Relaxed structures from a DFT study of amorphous Al3Hf; melt-quenched

They can include metastable forms, forms that only their symmetry keeps from distorting, and reference structures, such as a clean host or a free molecule. Many lattices were held, and may come from another functional. Learned potentials proposed many of the starting structures, and made any amorphous part.

A cell of the glass (105 Al and 35 Hf atoms), relaxed in PBEsol with its volume free:
140
Lattice="13.5041 0 0 0 13.5041 0 0 0 13.5041" pbc="T T T"
Al 6.017 12.567 0.113
Al 5.984 1.865 0.197
Al 2.842 4.692 0.177
Al 6.168 7.582 0.257
Al 12.824 5.992 0.44
Hf 12.8 10.531 0.91
Al 1.699 2.198 0.966
Hf 5.557 4.842 1.026
Al 11.005 3.741 1.066
Hf 1.28 12.764 1.073
Al 10.902 12.626 1.208
Al 0.62 8.188 1.318
Hf 3.553 7.991 1.437
Al 8.541 8.58 1.361
Al 3.726 11.201 1.393
Al 11.351 8.135 1.519
Hf 3.952 0.568 1.644
Al 8.212 5.726 1.655
Al 5.935 9.776 1.81
Al 0.024 3.834 1.854
Al 1.479 5.987 1.907
Hf 8.249 11.645 1.975
Hf 9.63 1.42 2.154
Al 7.354 3.07 2.182
Al 6.795 0.469 2.301
Al 12.591 1.213 2.29
Al 1.659 10.177 2.474
Al 3.721 3.199 2.596
Al 10.871 5.813 2.616
Al 10.604 10.316 2.661
Al 3.82 5.701 3.132
Hf 6.166 7.275 3.263
Al 13.215 11.999 3.345
Al 1.614 1.662 3.527
Al 5.515 12.016 3.556
Al 9.284 4.011 3.806
Al 9.194 7.536 3.764
Al 5.894 4.408 3.901
Al 12.935 9.234 3.853
Al 3.982 9.7 3.854
Al 7.523 9.656 3.868
Hf 2.644 12.477 3.884
Al 10.677 12.869 3.894
Al 1.413 4.58 4.009
Al 12.966 6.484 4.149
Hf 2.052 7.607 4.06
Hf 12.091 3.752 4.245
Al 4.58 1.189 4.263
Al 7.839 1.61 4.434
Al 10.382 1.806 4.886
Al 9.585 10.792 5.05
Hf 13.011 0.671 5.258
Al 1.563 10.169 5.268
Al 7.564 5.789 5.365
Hf 3.552 3.718 5.647
Al 10.273 5.92 5.72
Al 4.667 6.385 5.722
Al 5.683 9.012 5.771
Al 6.077 2.701 5.901
Al 11.076 8.744 5.914
Al 6.231 0.005 6.01
Al 2.518 1 6.004
Al 0.776 3.129 6.014
Hf 12.311 11.298 5.981
Al 7.273 11.185 6.133
Hf 8.372 8.343 6.327
Hf 4.186 11.448 6.293
Hf 9.1 13.387 6.327
Al 1.977 5.878 6.381
Al 1.301 12.332 6.522
Hf 8.724 3.431 6.599
Hf 0.205 8.022 6.571
Al 3.058 8.471 6.63
Al 12.667 5.276 6.716
Al 11.762 2.616 6.963
Al 6.035 4.591 7.621
Al 11.414 13.44 7.713
Al 4.372 1.761 7.815
Al 8.477 5.901 7.937
Al 6.197 7.535 7.905
Hf 9.72 10.689 7.896
Al 0.484 1.213 8.05
Al 7.17 1.57 8.136
Al 2.262 3.708 8.21
Hf 11.12 7.212 8.27
Al 12.332 9.734 8.336
Al 4.407 9.534 8.529
Al 6.923 10.256 8.499
Al 2.836 12.815 8.479
Al 9.795 1.724 8.573
Al 10.608 4.379 8.587
Hf 3.749 6.268 8.649
Hf 1.643 10.222 8.6
Al 5.546 12.778 8.551
Al 0.757 6.057 8.754
Al 13.177 12.173 8.873
Al 8.263 12.811 9.138
Al 8.554 8.269 9.173
Al 13.128 3.739 9.44
Al 4.572 3.627 9.86
Hf 8.135 3.657 9.915
Al 6.415 5.876 9.936
Al 0.167 8.206 10.07
Al 3.915 0.498 10.399
Hf 12.237 1.137 10.41
Al 1.532 2.093 10.387
Al 9.645 6.118 10.435
Al 10.81 9.033 10.441
Al 10.673 12.092 10.429
Al 2.967 8.3 10.569
Al 3.56 10.928 10.637
Hf 6.081 8.635 10.68
Al 8.55 10.54 10.686
Al 2.237 4.742 10.808
Hf 1.387 12.709 10.949
Hf 6.603 1.069 10.958
Al 12.335 6.047 11.017
Al 6.09 11.684 11.02
Al 9.414 1.199 11.079
Al 12.969 10.532 11.094
Al 10.772 3.677 11.34
Al 6.031 3.696 11.941
Hf 4.45 6.209 11.911
Al 8.581 8.14 12.012
Hf 3.505 2.276 12.411
Hf 0.053 3.799 12.402
Al 7.522 5.716 12.386
Al 12.338 12.595 12.514
Al 0.408 1.124 12.63
Al 1.616 6.869 12.603
Al 12.459 8.354 12.578
Al 4.478 9.42 12.743
Hf 1.709 9.914 12.742
Al 3.463 12.68 12.729
Al 7.323 10.259 13.042
Al 11.191 1.528 13.146
Hf 10.271 6.184 13.142
Hf 10.245 10.23 13.071
Hf 8.573 3.106 13.172
Al 8.451 0.126 13.364

A cell of the glass (105 Al and 35 Hf atoms), relaxed in PBEsol with its volume free:
140
Lattice="13.494 0 0 0 13.494 0 0 0 13.494" pbc="T T T"
Al 3.499 5.188 0.105
Al 0.013 9.03 0.099
Al 7.47 4.015 0.329
Al 9.122 12.733 0.346
Al 3.648 12.503 0.355
Hf 0.287 1.512 0.527
Al 11.143 0.734 0.574
Al 4.08 8.182 0.675
Hf 11.596 11.43 0.886
Al 0.918 11.749 0.889
Al 10.455 4.792 1.09
Hf 8.726 6.852 1.237
Al 10.817 8.756 1.151
Hf 1.229 6.671 1.312
Al 6.839 12.033 1.333
Hf 5.869 6.126 1.433
Al 12.982 4.329 1.519
Hf 7.94 1.417 1.695
Hf 5.11 3.19 1.668
Al 2.021 3.63 1.762
Al 2.117 9.463 1.993
Al 4.373 10.728 2.171
Al 2.144 0.441 2.295
Hf 6.97 9.215 2.343
Al 11.86 6.558 2.406
Al 9.204 10.921 2.418
Hf 5.005 0.247 2.563
Hf 11.07 2.623 2.598
Al 12.785 13.435 2.738
Al 7.829 4.31 2.849
Al 3.366 5.495 2.94
Hf 13.037 9.005 2.931
Al 10.136 13.406 2.986
Al 0.292 2.34 3.319
Al 4.647 7.977 3.298
Al 9.744 8.436 3.531
Al 0.854 11.397 3.805
Al 6.346 2.251 3.971
Hf 0.707 5.113 4.009
Al 9.832 5.602 4.03
Al 1.931 7.547 3.993
Al 7.593 13.169 3.954
Hf 3.28 2.58 4.112
Al 5.495 4.803 4.13
Al 11.312 11.035 4.076
Al 5.781 11.345 4.252
Al 3.194 12.551 4.33
Al 9.053 2.039 4.37
Hf 7.38 6.929 4.377
Hf 3.13 9.835 4.864
Al 0.977 0.378 4.986
Al 11.552 4.04 5.123
Al 12.163 7.085 5.083
Hf 8.384 10.399 5.122
Hf 11.713 1.234 5.181
Al 5.06 0.495 5.425
Al 5.912 9.088 5.58
Al 13.302 9.666 5.635
Al 7.707 4.31 5.73
Hf 4.194 6.898 5.812
Al 9.768 12.795 5.757
Al 0.584 2.949 5.895
Al 9.473 7.988 6.146
Al 2.602 4.564 6.197
Al 5.166 3.179 6.332
Al 7.3 1.496 6.402
Al 12.591 12.218 6.375
Al 4.625 11.566 6.728
Al 2.813 1.522 6.797
Al 13.18 5.366 6.849
Hf 1.404 7.555 6.822
Al 10.743 10.248 6.766
Al 7.186 12.358 6.806
Hf 1.856 11.921 6.921
Al 9.603 2.693 6.99
Hf 10.017 5.51 7.267
Al 7.149 6.445 7.37
Al 0.229 0.886 7.521
Al 12.018 3.277 7.742
Al 3.262 9.53 7.662
Al 11.069 0.574 7.802
Hf 12 7.865 7.765
Al 7.473 9.662 7.794
Hf 5.097 0.516 8.227
Al 0.266 9.969 8.168
Hf 7.156 3.453 8.441
Al 3.178 5.905 8.435
Al 5.067 7.819 8.451
Al 9.526 11.954 8.592
Hf 1.391 3.401 8.726
Al 4.306 3.434 8.79
Al 9.339 7.984 8.838
Al 8.249 0.855 8.87
Al 2.21 0.133 9.189
Al 0.604 6.233 9.25
Al 6.306 11.626 9.279
Hf 12.848 12.387 9.435
Al 11.143 9.986 9.464
Al 5.732 5.473 9.73
Al 8.506 5.593 9.724
Al 12.691 1.79 9.811
Al 2.452 8.203 9.827
Hf 10.166 3.247 9.937
Al 2.035 10.996 9.876
Al 11.196 6.325 10.006
Al 10.564 0.473 10.299
Al 6.875 8.053 10.34
Al 4.598 9.773 10.328
Al 8.501 10.175 10.405
Al 12.897 4.369 10.541
Al 6.233 1.278 10.63
Al 3.553 1.791 10.609
Hf 13.279 8.58 10.555
Al 2.822 4.664 10.881
Hf 4.396 12.538 11.105
Al 7.785 3.413 11.2
Al 1.134 2.311 11.406
Hf 4.462 7.105 11.588
Al 10.445 11.813 11.648
Al 8.563 0.903 11.83
Al 9.218 7.672 11.804
Al 13.369 11.049 11.949
Al 7.159 12.159 11.85
Al 12.636 0.065 11.999
Hf 5.23 3.669 12.037
Al 1.575 6.994 12.019
Al 1.761 13.055 11.973
Al 9.768 5.134 12.129
Al 7.02 5.896 12.13
Al 11.212 9.338 12.179
Hf 2.614 9.95 12.492
Al 11.972 3.146 12.611
Al 0.912 4.44 12.908
Hf 12.207 6.489 12.885
Al 5.442 10.414 13.019
Al 6.688 8.151 13.17
Al 5.775 0.869 13.293
Al 9.575 2.693 13.291
Hf 8.649 10.11 13.263
Hf 3.128 1.867 13.389

A cell of the glass (105 Al and 35 Hf atoms), relaxed in PBEsol with its volume free:
140
Lattice="13.481 0 0 0 13.481 0 0 0 13.481" pbc="T T T"
Al 0.643 11.499 0.056
Al 3.698 0.353 0.225
Hf 12.328 2.975 0.216
Hf 2.211 3.816 0.318
Al 7.22 4.103 0.371
Al 3.303 11.111 0.447
Al 11.114 11.177 0.357
Al 10.648 0.671 0.479
Al 11.379 5.599 0.532
Hf 10.04 8.183 0.519
Hf 4.663 8.367 0.518
Hf 13.174 8.528 0.561
Al 9.513 2.976 1.532
Al 6.616 1.741 1.583
Al 0.42 5.654 1.637
Al 13.004 13.464 1.585
Al 6.035 6.016 1.817
Al 6.751 12.62 1.782
Al 7.23 8.398 1.857
Al 4.502 3.828 2.092
Hf 8.968 5.714 2.125
Al 3.257 6.216 2.074
Hf 8.771 10.705 2.105
Al 2.439 8.961 2.16
Al 2.655 1.739 2.429
Al 0.311 2.965 2.364
Al 8.976 0.314 2.45
Al 0.157 10.783 2.45
Al 2.25 12.474 2.481
Al 11.627 7.021 2.596
Al 11.326 9.64 2.57
Hf 4.883 10.729 2.729
Al 11.425 4.323 2.808
Al 4.691 0.16 2.851
Al 7.105 3.861 3.13
Hf 11.463 1.556 3.292
Al 5.038 7.929 3.432
Al 10.964 12.152 3.438
Al 9.296 8.24 3.472
Al 0.287 8.379 3.517
Hf 2.218 4.223 3.859
Al 7.75 12.057 4.248
Al 7.326 6.395 4.334
Hf 6.904 1.258 4.447
Al 4.697 5.373 4.433
Al 13.405 6.013 4.428
Hf 0.109 12.828 4.42
Al 4.456 2.632 4.547
Al 7.144 9.518 4.459
Al 2.193 10.631 4.522
Al 0.62 2.028 4.743
Al 10.114 5.945 4.678
Hf 9.409 3.279 4.771
Hf 2.629 7.371 4.863
Al 12.514 10.4 4.962
Hf 2.859 0.257 5.051
Al 9.566 0.302 5.168
Al 11.385 8.101 5.167
Al 5.315 12.314 5.247
Al 12.215 3.867 5.276
Al 4.627 9.668 5.328
Al 6.616 3.79 5.774
Al 11.802 1.435 6.144
Hf 9.528 10.766 6.054
Al 8.57 8.01 6.298
Al 2.586 2.606 6.497
Al 1.261 5.033 6.467
Hf 5.538 7.178 6.498
Al 0.419 7.728 6.622
Al 8.462 5.365 6.764
Al 11.916 12.353 6.788
Al 7.412 12.933 6.775
Hf 5.271 1.373 7.039
Al 3.539 11.844 7.026
Al 0.726 0.557 7.075
Al 8.141 1.986 7.078
Hf 11.579 5.954 7.087
Hf 0.873 11.062 7.088
Al 4.496 4.399 7.186
Al 2.893 9.1 7.202
Al 11.802 9.325 7.321
Hf 6.668 10.069 7.256
Al 10.475 3.344 7.51
Al 2.962 6.536 7.795
Al 9.825 0.005 7.867
Al 13.212 3.381 7.875
Al 6.944 3.896 8.59
Al 9.265 9.334 8.599
Al 5.443 12.287 8.635
Al 2.329 3.692 8.8
Al 7.198 7.59 8.81
Hf 2.984 0.58 8.942
Al 8.384 11.717 8.871
Hf 11.922 1.181 9.048
Al 4.813 8.784 9.009
Al 0.48 8.942 9.005
Al 9.346 5.627 9.194
Hf 0.545 5.938 9.194
Hf 11.483 11.168 9.305
Al 11.466 7.627 9.359
Al 0.432 12.768 9.415
Hf 2.683 10.795 9.541
Al 4.796 2.715 9.562
Al 4.904 5.729 9.599
Hf 7.034 0.789 9.774
Al 9.235 2.657 9.798
Hf 11.621 4.324 9.981
Al 2.811 7.56 10.366
Hf 6.649 10.443 10.517
Al 9.804 13.368 10.579
Hf 0.467 2.497 10.77
Al 7.239 5.673 10.828
Hf 9.011 7.885 10.982
Al 2.536 4.856 11.134
Al 0.213 10.683 11.094
Al 9.415 10.73 11.128
Al 4.603 12.617 11.085
Al 6.716 3.225 11.342
Al 0.268 7.691 11.374
Al 5.969 7.86 11.423
Al 3.095 2.009 11.484
Al 11.127 2.092 11.519
Al 1.964 12.956 11.531
Al 4.257 9.872 11.568
Al 11.522 9.302 11.708
Al 11.346 6.667 11.77
Hf 12.452 13.163 11.994
Al 0.038 5.018 12.15
Hf 9.468 4.53 12.207
Al 8.569 1.749 12.503
Al 2.017 9.324 12.543
Al 6.202 0.52 12.624
Hf 4.795 5.529 12.69
Al 7.855 9.572 12.966
Hf 8.506 12.455 13.095
Al 4.883 2.789 13.236
Al 2.138 6.723 13.209
Al 7.646 6.736 13.246
Al 5.875 11.205 13.299
Al 1.104 1.238 13.359
